Relaxed structures: P42/mnm MgH2(110) on F-43m InP(110)

4 cells of MgH2(110) on 3 of InP(110), with [001] along [001]; the film is strained by −1.2% and −1.5% in the plane and +0.4% along its normal. The learned potential PET-MAD placed the film on the substrate, for up to three pairs of terminations. DFT then relaxed up to 6 Å on each side of the interface, with the rest of the substrate held and the rest of the film rigid, and the same atoms of each slab alone.

The interface (96 H, 33 In, 48 Mg and 33 P atoms), relaxed in r2SCAN+rVV10:
210
Lattice="0 5.886 0 -12.4861 0 0 0 0 56" pbc="T T F"
P -10.407 4.235 7.467
P -6.245 4.235 7.467
P -2.083 4.235 7.467
In -8.327 5.468 8.128
In -4.165 5.468 8.128
In -0.003 5.468 8.128
In -10.403 2.93 9.687
In -6.24 2.93 9.687
In -2.079 2.93 9.687
P -12.484 1.466 9.787
P -8.322 1.466 9.787
P -4.16 1.466 9.787
P -10.404 4.383 11.821
P -6.242 4.383 11.821
P -2.08 4.383 11.821
In -12.484 5.865 11.881
In -8.322 5.865 11.881
In -4.16 5.865 11.881
P -8.324 1.472 13.927
P -4.162 1.472 13.927
P 0 1.472 13.927
In -10.405 2.943 13.927
In -6.243 2.943 13.927
In -2.081 2.943 13.927
In -8.324 0 16.008
In -4.162 0 16.008
In 0 0 16.008
P -10.405 4.415 16.008
P -6.243 4.415 16.008
P -2.081 4.415 16.008
P -8.324 1.472 18.089
P -4.162 1.472 18.089
P 0 1.472 18.089
In -10.405 2.943 18.089
In -6.243 2.943 18.089
In -2.081 2.943 18.089
In -8.324 0 20.17
In -4.162 0 20.17
In 0 0 20.17
P -10.405 4.415 20.17
P -6.243 4.415 20.17
P -2.081 4.415 20.17
P -8.324 1.472 22.251
P -4.162 1.472 22.251
P 0 1.472 22.251
In -10.405 2.943 22.251
In -6.243 2.943 22.251
In -2.081 2.943 22.251
P -10.434 4.438 24.299
P -6.206 4.393 24.339
In -8.296 5.819 24.265
In -0.053 5.881 24.325
In -4.16 0.04 24.371
P -2.112 4.385 24.386
P -8.338 1.383 26.307
In -10.346 2.872 26.284
P -0.02 1.538 26.396
In -6.344 2.952 26.45
P -4.216 1.472 26.506
In -2.142 2.98 26.547
In -12.414 5.739 28.239
P -10.236 4.453 28.297
In -4.359 5.632 28.404
In -8.138 0.37 28.646
P -6.468 4.228 28.598
P -2.053 4.454 28.678
H -10.492 3.533 29.379
H -11.392 0.826 30.022
H -4.575 0.705 30.098
H -4.162 3.791 30.504
Mg -7.715 3.812 31.098
H -0.452 2.356 31.191
Mg -1.936 3.75 31.181
H -9.148 2.434 31.251
H -9.124 5.175 31.34
H -0.412 5.171 31.309
Mg -7.903 0.88 31.396
H -2.82 2.091 31.404
Mg -11.045 2.241 31.358
H -6.627 2.296 31.398
Mg -4.73 2.283 31.364
Mg -10.999 5.298 31.373
H -6.628 5.3 31.529
Mg -1.543 0.793 31.576
Mg -4.726 5.19 31.581
H -2.82 5.352 31.678
H -11.055 3.761 32.469
H -11.059 0.839 32.602
H -4.781 0.863 32.659
H -4.82 3.692 32.758
H -7.969 0.843 33.297
H -1.655 3.722 33.252
H -7.907 3.757 33.255
H -1.529 0.832 33.405
H -12.241 2.302 34.541
H -9.819 2.291 34.516
Mg -7.901 2.307 34.532
Mg -11.022 3.761 34.539
H -12.245 5.219 34.523
H -9.819 5.236 34.5
Mg -7.899 5.221 34.508
Mg -1.674 5.206 34.544
Mg -11.036 0.821 34.583
Mg -4.789 0.824 34.582
H -6.014 2.272 34.619
H -3.558 2.277 34.613
Mg -1.67 2.301 34.578
Mg -4.8 3.749 34.602
H -6.007 5.246 34.576
H -3.563 5.236 34.569
H -7.911 0.814 35.806
H -1.668 0.814 35.806
H -7.911 3.757 35.806
H -1.668 3.757 35.806
H -11.034 0.815 36.491
H -4.79 0.815 36.491
H -11.034 3.758 36.491
H -4.79 3.758 36.491
Mg -7.913 0.815 37.735
Mg -1.669 0.815 37.735
Mg -11.033 2.289 37.736
H -9.135 2.292 37.739
H -6.689 2.281 37.729
Mg -4.79 2.289 37.736
H -2.892 2.292 37.739
H -0.445 2.281 37.729
Mg -7.913 3.758 37.735
Mg -1.669 3.758 37.735
Mg -11.033 5.232 37.736
H -9.135 5.235 37.739
H -6.689 5.224 37.729
Mg -4.79 5.232 37.736
H -2.892 5.235 37.739
H -0.445 5.224 37.729
H -11.032 0.814 38.978
H -4.789 0.814 38.978
H -11.032 3.757 38.978
H -4.789 3.757 38.978
H -7.912 0.815 39.663
H -1.669 0.815 39.663
H -7.912 3.758 39.663
H -1.669 3.758 39.663
Mg -11.034 0.815 40.907
Mg -4.791 0.815 40.907
H -12.257 2.292 40.911
H -9.81 2.281 40.901
Mg -7.912 2.289 40.908
H -6.013 2.292 40.911
H -3.567 2.281 40.901
Mg -1.669 2.289 40.908
Mg -11.034 3.758 40.907
Mg -4.791 3.758 40.907
H -12.257 5.235 40.911
H -9.81 5.224 40.901
Mg -7.912 5.232 40.908
H -6.013 5.235 40.911
H -3.567 5.224 40.901
Mg -1.669 5.232 40.908
H -7.911 0.814 42.151
H -1.668 0.814 42.151
H -7.911 3.757 42.151
H -1.668 3.757 42.151
H -11.034 0.815 42.836
H -4.79 0.815 42.836
H -11.034 3.758 42.836
H -4.79 3.758 42.836
Mg -11.037 2.287 44.021
Mg -4.794 2.287 44.021
Mg -11.037 5.23 44.021
Mg -4.794 5.23 44.021
Mg -7.915 0.813 44.134
Mg -1.673 0.813 44.134
H -9.147 2.284 44.053
H -6.685 2.284 44.056
H -2.904 2.284 44.053
H -0.442 2.284 44.056
Mg -7.915 3.756 44.134
Mg -1.673 3.756 44.134
H -9.147 5.227 44.053
H -6.685 5.227 44.056
H -2.904 5.227 44.053
H -0.442 5.227 44.056
H -11.037 0.813 45.264
H -4.794 0.813 45.264
H -11.037 3.756 45.264
H -4.794 3.756 45.264
H -7.905 0.809 46.053
H -1.662 0.809 46.053
H -7.905 3.752 46.053
H -1.662 3.752 46.053
Mg -11.037 0.815 47.104
Mg -4.794 0.815 47.104
Mg -11.037 3.758 47.104
Mg -4.794 3.758 47.104
H -12.216 2.287 47.337
H -9.86 2.286 47.34
H -5.973 2.287 47.337
H -3.617 2.286 47.34
H -12.216 5.23 47.337
H -9.86 5.229 47.34
H -5.973 5.23 47.337
H -3.617 5.229 47.34
Mg -7.916 2.285 47.475
Mg -1.673 2.285 47.475
Mg -7.916 5.228 47.475
Mg -1.673 5.228 47.475
H -7.915 0.813 48.587
H -1.672 0.813 48.587
H -7.915 3.756 48.587
H -1.672 3.756 48.587

The strained slab of P42/mnm MgH2(110) alone (96 H and 48 Mg atoms), relaxed in r2SCAN+rVV10:
144
Lattice="0 5.886 0 -12.4861 0 0 0 0 32" pbc="T T F"
H -10.959 0.796 6.734
H -4.718 0.796 6.733
H -10.953 3.739 6.735
H -4.715 3.739 6.734
Mg -11.056 2.267 7.848
H -6.778 2.269 7.843
Mg -4.814 2.268 7.848
H -0.535 2.269 7.843
Mg -11.056 5.211 7.849
H -6.778 5.21 7.844
Mg -4.814 5.211 7.848
H -0.535 5.21 7.844
H -9.127 2.266 8.075
H -2.884 2.267 8.075
H -9.127 5.212 8.076
H -2.884 5.212 8.073
Mg -7.94 0.796 8.203
Mg -1.698 0.797 8.202
Mg -7.945 3.739 8.203
Mg -1.701 3.74 8.202
H -11.134 0.797 9.251
H -4.891 0.797 9.251
H -11.131 3.74 9.251
H -4.888 3.74 9.251
H -7.872 0.797 10.044
H -1.631 0.797 10.044
H -7.874 3.74 10.044
H -1.632 3.74 10.044
Mg -11.056 0.798 11.18
Mg -4.813 0.798 11.18
H -9.815 2.269 11.215
H -3.571 2.269 11.214
Mg -11.056 3.741 11.18
Mg -4.813 3.741 11.18
H -9.815 5.213 11.215
H -3.571 5.213 11.214
H -12.275 2.269 11.273
Mg -7.921 2.269 11.298
H -6.032 2.269 11.272
Mg -1.678 2.269 11.298
H -12.275 5.212 11.274
Mg -7.921 5.212 11.298
H -6.032 5.212 11.272
Mg -1.678 5.212 11.298
H -7.923 0.798 12.483
H -1.68 0.798 12.483
H -7.923 3.741 12.483
H -1.68 3.741 12.483
H -11.046 0.799 13.168
H -4.803 0.799 13.168
H -11.046 3.742 13.168
H -4.803 3.742 13.168
Mg -7.925 0.799 14.412
Mg -1.682 0.799 14.412
Mg -11.046 2.273 14.413
H -9.147 2.276 14.416
H -6.701 2.265 14.406
Mg -4.802 2.273 14.413
H -2.904 2.276 14.416
H -0.458 2.265 14.406
Mg -7.925 3.742 14.412
Mg -1.682 3.742 14.412
Mg -11.046 5.216 14.413
H -9.147 5.219 14.416
H -6.701 5.208 14.406
Mg -4.802 5.216 14.413
H -2.904 5.219 14.416
H -0.458 5.208 14.406
H -11.045 0.798 15.655
H -4.802 0.798 15.655
H -11.045 3.741 15.655
H -4.802 3.741 15.655
H -7.924 0.799 16.34
H -1.681 0.799 16.34
H -7.924 3.742 16.34
H -1.681 3.742 16.34
Mg -11.046 0.799 17.584
Mg -4.803 0.799 17.584
H -12.269 2.276 17.589
H -9.822 2.265 17.578
Mg -7.924 2.273 17.585
H -6.026 2.276 17.589
H -3.579 2.265 17.578
Mg -1.681 2.273 17.585
Mg -11.046 3.742 17.584
Mg -4.803 3.742 17.584
H -12.269 5.219 17.589
H -9.822 5.208 17.578
Mg -7.924 5.216 17.585
H -6.026 5.219 17.589
H -3.579 5.208 17.578
Mg -1.681 5.216 17.585
H -7.923 0.798 18.828
H -1.68 0.798 18.828
H -7.923 3.741 18.828
H -1.68 3.741 18.828
H -11.046 0.799 19.513
H -4.803 0.799 19.513
H -11.046 3.742 19.513
H -4.803 3.742 19.513
Mg -11.05 2.271 20.698
H -9.159 2.268 20.73
H -6.697 2.268 20.733
Mg -4.806 2.271 20.698
H -2.916 2.268 20.73
H -0.455 2.268 20.733
Mg -11.05 5.214 20.698
H -9.159 5.211 20.73
H -6.697 5.21 20.733
Mg -4.806 5.214 20.698
H -2.916 5.211 20.73
H -0.455 5.21 20.733
Mg -7.928 0.797 20.811
Mg -1.685 0.797 20.811
Mg -7.928 3.74 20.811
Mg -1.685 3.74 20.811
H -11.049 0.797 21.941
H -4.806 0.797 21.941
H -11.049 3.74 21.941
H -4.806 3.74 21.941
H -7.918 0.793 22.73
H -1.675 0.793 22.73
H -7.918 3.736 22.73
H -1.675 3.736 22.73
Mg -11.05 0.799 23.781
Mg -4.807 0.799 23.781
Mg -11.05 3.742 23.781
Mg -4.807 3.742 23.781
H -12.228 2.271 24.015
H -9.873 2.27 24.017
H -5.985 2.271 24.015
H -3.629 2.27 24.017
H -12.228 5.214 24.015
H -9.873 5.213 24.017
H -5.985 5.214 24.015
H -3.629 5.213 24.017
Mg -7.928 2.269 24.152
Mg -1.685 2.269 24.152
Mg -7.928 5.212 24.152
Mg -1.685 5.212 24.152
H -7.927 0.797 25.264
H -1.684 0.797 25.264
H -7.927 3.74 25.264
H -1.684 3.74 25.264
